Relaxed surfaces of La4TeO5 (I-4)

Miller indices refer to the conventional cell with roughly a = 9.9 Å, c = 4.1 Å. A slab's termination, or an adsorbate's site, needn't be the most stable one. Unless it was free, the lattice is the bulk crystal's, which may come from another functional.

A (130) slab (32 La, 40 O and 8 Te atoms), relaxed in r2SCAN with the first 30 atoms held:
80
Lattice="8.2295 0 0 2.0574 15.5907 0 0 0 28.1125" pbc="T T F"
La 2.247 9.39 12.309
La 6.361 9.39 12.309
Te 0 0 12.497
Te 4.115 0 12.497
La 1.868 2.93 12.461
La 5.983 2.93 12.461
La 3.926 12.66 12.533
La 8.04 12.66 12.533
La 4.304 6.2 12.685
La 8.419 6.2 12.685
O 3.864 3.876 13.302
O 7.978 3.876 13.302
O 4.366 8.55 13.255
O 8.481 8.55 13.255
O 3.086 10.913 14.056
O 7.201 10.913 14.056
O 1.806 2.36 14.811
O 5.921 2.36 14.811
O 4.366 13.277 14.857
O 8.481 13.277 14.857
La 2.247 0.036 15.428
La 6.361 0.036 15.428
Te 2.057 6.236 15.615
Te 6.172 6.236 15.615
La 3.926 9.167 15.579
La 8.04 9.167 15.579
La 3.926 3.306 15.651
La 8.04 3.306 15.651
La 2.247 12.437 15.803
La 6.361 12.437 15.803
O 8.323 1.273 8.511
O 4.126 0.701 8.625
O 1.964 14.219 8.599
O 3.687 5.359 8.723
O 7.848 5.535 8.716
La 1.873 0.012 9.304
La 4.146 3.045 9.29
La 8.396 15.585 9.319
La 8.232 3.285 9.388
La 1.838 6.456 9.447
Te 4.041 9.339 9.425
La 1.918 12.227 9.388
La 5.901 6.435 9.453
Te 8.175 9.382 9.472
La 6.029 12.027 9.49
O 4.143 13.148 10.032
O 7.936 13.158 10.026
O 6.229 2.251 10.136
O 2.174 2.298 10.15
O 5.263 4.681 10.943
O 1.142 4.743 11.005
O 6.402 7.04 11.703
O 2.31 7.068 11.717
O 5.961 11.705 11.705
O 1.857 11.825 11.706
O 1.852 10.009 16.408
O 5.968 10.114 16.406
O 2.283 14.776 16.392
O 6.432 14.768 16.414
O 3.192 1.494 17.109
O 7.332 1.55 17.166
O 4.235 3.934 17.965
O 8.286 3.986 17.975
O 4.143 8.67 18.075
O 7.941 8.674 18.089
La 6.025 9.795 18.621
La 2.058 2.946 18.724
La 1.92 9.6 18.725
Te 4.046 12.462 18.656
Te 8.174 12.466 18.672
La 5.957 15.368 18.668
La 10.014 15.39 18.657
La 6.207 3.191 18.824
La 3.932 6.221 18.808
La 8.4 6.241 18.794
O 1.669 0.7 19.398
O 5.756 0.871 19.388
O 6.187 5.532 19.489
O 1.969 7.608 19.515
O 2.15 4.961 19.598

A (130) slab (32 La, 40 O and 8 Te atoms), relaxed in r2SCAN with the first 30 atoms held:
80
Lattice="4.1148 0 0 0 31.1813 0 0 0 28.1125" pbc="T T F"
La 2.247 9.39 12.309
La 0.189 24.981 12.309
Te 0 0 12.497
La 1.868 2.93 12.461
La 3.926 12.66 12.533
Te 2.057 15.591 12.497
La 3.926 18.521 12.461
La 1.868 28.251 12.533
La 0.189 6.2 12.685
La 2.247 21.791 12.685
O 3.864 3.876 13.302
O 0.251 8.55 13.255
O 1.806 19.467 13.302
O 2.309 24.14 13.255
O 3.086 10.913 14.056
O 1.029 26.504 14.056
O 1.806 2.36 14.811
O 3.864 17.951 14.811
O 0.251 13.277 14.857
O 2.309 28.868 14.857
La 2.247 0.036 15.428
La 0.189 15.627 15.428
Te 2.057 6.236 15.615
La 3.926 9.167 15.579
Te 0 21.827 15.615
La 1.868 24.757 15.579
La 3.926 3.306 15.651
La 1.868 18.897 15.651
La 2.247 12.437 15.803
La 0.189 28.027 15.803
O 0.085 1.288 8.279
O 3.925 29.788 8.503
O 1.615 20.942 8.614
O 2.2 16.304 8.728
O 3.77 5.519 8.777
La 1.901 31.089 9.032
La 2.197 18.839 9.25
La 4.062 3.08 9.379
La 1.812 6.39 9.449
Te 4.062 9.544 9.397
La 1.947 12.062 9.399
La 3.93 22.08 9.443
La 3.915 27.857 9.409
Te 1.986 24.736 9.475
La 0.124 15.677 9.567
O 4.017 13.233 9.735
O 0.214 17.961 10.103
O 2.056 2.152 10.176
O 1.864 28.675 10.194
O 3.043 20.229 10.936
O 1.3 4.779 11.034
O 1.875 11.904 11.612
O 2.319 7.193 11.659
O 0.227 22.502 11.748
O 3.87 27.23 11.762
O 1.812 10.188 16.351
O 2.285 14.915 16.364
O 3.932 25.514 16.5
O 0.262 30.224 16.454
O 3.357 1.457 17.079
O 0.985 17.189 17.176
O 4.113 4.084 17.936
O 3.921 8.743 17.918
O 2.271 19.456 18.009
O 1.96 24.185 18.378
La 2.182 21.74 18.545
Te 4.043 12.682 18.638
La 2.005 3.156 18.734
La 1.857 9.56 18.704
La 1.873 15.338 18.67
La 4.004 25.355 18.713
Te 2.005 27.874 18.716
La 3.869 31.028 18.664
La 0.139 18.579 18.863
La 3.959 6.329 19.08
O 1.712 0.717 19.335
O 0.143 21.113 19.385
O 3.672 16.475 19.499
O 1.867 7.63 19.609
O 2.142 4.948 19.833

A (130) slab (16 La, 20 O and 4 Te atoms), relaxed in r2SCAN with the first 17 atoms held:
40
Lattice="4.1148 0 0 2.0574 15.5907 0 0 0 27.3582" pbc="T T F"
O 2.309 7.041 11.739
O 1.806 11.714 11.692
La 2.247 9.39 12.309
Te 0 0 12.497
La 1.868 2.93 12.461
La 3.926 12.66 12.533
La 4.304 6.2 12.685
O 3.864 3.876 13.302
O 4.366 8.55 13.255
O 3.086 10.913 14.056
O 1.806 2.36 14.811
O 4.366 13.277 14.857
La 2.247 0.036 15.428
Te 2.057 6.236 15.615
La 3.926 9.167 15.579
La 3.926 3.306 15.651
La 2.247 12.437 15.803
O 4.25 1.345 8.251
O 1.881 14.253 8.47
O 3.761 5.499 8.801
La 3.966 15.514 8.963
La 4.078 3.115 9.376
La 1.821 6.435 9.439
La 1.867 12.308 9.4
Te 4.055 9.331 9.502
O 2.086 2.151 10.234
O 3.926 13.194 10.223
O 1.21 4.737 11.088
O 1.867 10.025 16.533
O 2.29 14.749 16.528
O 3.123 1.546 17.242
O 4.28 3.873 18.063
O 3.999 8.671 18.387
La 4.205 6.165 18.53
La 1.928 9.801 18.731
La 5.909 15.377 18.69
La 2.153 3.01 18.849
Te 4.037 12.412 18.768
O 2.168 5.512 19.366
O 1.617 0.827 19.484

A (110) slab (16 La, 20 O and 4 Te atoms), relaxed in r2SCAN with the first 14 atoms held:
40
Lattice="7.2696 0 0 -2.3291 7.8931 0 0 0 29.5847" pbc="T T F"
La 4.871 3.385 12.187
La 3.706 7.332 12.187
La 2.445 0.919 13.45
La 1.28 4.865 13.45
O 3.017 3.297 13.779
O 1.853 7.244 13.779
Te -0.582 1.973 14.792
Te -1.747 5.92 14.792
O 2.946 1.131 15.806
O 1.781 5.078 15.806
La 3.553 3.391 16.135
La 2.388 7.337 16.135
La 1.341 0.199 17.397
La 0.177 4.145 17.397
Te 4.857 7.879 8.114
O 2.568 3.173 9.009
O 1.259 7.09 9.049
La 4.158 1.331 9.214
La 2.946 5.41 9.227
La 0.851 2.147 10.428
La -0.411 6.21 10.451
O 4.671 5.3 10.836
O 5.788 1.524 10.992
O 3.112 1.77 11.339
O 2.013 5.832 11.38
O -0.102 4.009 11.557
O 1.019 0.022 11.724
O 4.062 7.295 17.869
O 5.205 3.454 18.013
O 2.482 3.834 18.22
O 1.296 7.724 18.243
O 0.439 2.052 18.517
O -0.691 5.863 18.822
La 5.433 1.369 19.094
La 4.212 5.4 19.199
La 1.855 2.83 20.325
La 0.733 6.902 20.403
O 3.577 1.475 20.507
O 2.17 5.152 20.623
Te 0.064 0.04 21.456

A (101) slab (12 La, 15 O and 3 Te atoms), relaxed in r2SCAN with the first 10 atoms held:
30
Lattice="7.2696 0 0 0.5823 7.2462 0 0 0 26.4979" pbc="T T F"
Te 6.687 6.172 11.617
La 4.871 3.28 12.266
O 3.017 4.835 12.615
O 7.148 2.595 12.704
La 3.553 7.077 13.347
O 4.622 1.558 13.865
La 1.28 4.092 14.034
La 6.864 0.84 14.416
O 1.888 1.742 14.465
O 1.781 6.302 14.88
Te 7.222 0.086 7.913
La 6.208 4.446 8.547
O 4.433 5.784 9.026
O 0.894 3.829 9.248
La 4.22 0.832 9.596
O 5.743 2.646 10.102
La 2.513 5.167 10.156
La 0.775 1.915 10.546
O 3.092 2.768 10.645
O 2.484 0.132 11.135
Te 5.513 5.013 15.612
La 3.712 2.137 16.003
O 5.971 1.553 16.485
O 2.037 3.792 16.511
La 2.34 6.159 17.209
O 3.548 0.385 17.579
La 0.256 3.032 17.653
La 6.334 7.022 18.111
O 0.547 0.76 18.229
O 7.675 5.176 18.453

A (120) slab (20 La, 25 O and 5 Te atoms), relaxed in r2SCAN with the first 20 atoms held:
50
Lattice="4.1148 0 0 0 22.0485 0 0 0 27.1611" pbc="T T F"
La 0.189 6.165 11.787
La 1.868 2.896 12.028
O 0.251 8.571 12.02
O 3.864 18.097 12.23
Te 0 0 12.478
O 3.086 11.024 12.478
O 3.864 3.951 12.727
O 0.251 13.478 12.937
La 1.868 19.153 12.928
La 0.189 15.884 13.169
La 2.247 12.779 13.992
La 3.926 9.51 14.233
O 2.309 15.186 14.224
O 1.806 2.663 14.435
Te 2.057 6.615 14.683
O 1.029 17.639 14.683
O 1.806 10.566 14.931
La 3.926 3.719 15.133
O 2.309 20.092 15.142
La 2.247 0.45 15.374
O 0.208 0.062 8.014
O 0.132 4.471 8.132
O 3.966 19.267 8.132
La 1.848 20.457 8.377
La 0.076 2.08 8.73
La 2.247 5.316 8.778
O 2.136 2.696 9.58
O 3.024 7.296 9.84
La 3.924 17.855 9.884
O 1.694 11.358 10.091
O 1.866 19.026 10.217
Te 1.964 15.183 10.326
La 3.958 12.526 10.766
La 2.281 9.271 10.881
O 1.991 5.113 11.075
La 0.123 19.425 16.33
La 1.791 16.209 16.42
O 0.204 21.97 16.383
Te 4.029 13.125 16.846
O 3.058 2.331 16.895
O 3.98 9.455 16.896
O 3.751 17.087 16.944
La 1.904 10.604 17.174
O 0.224 4.712 17.382
La 0.119 7 17.576
La 2.211 3.903 18.368
O 2.193 6.641 18.499
La 3.991 0.674 18.609
Te 2.044 20.197 18.861
O 1.628 2.008 19.322
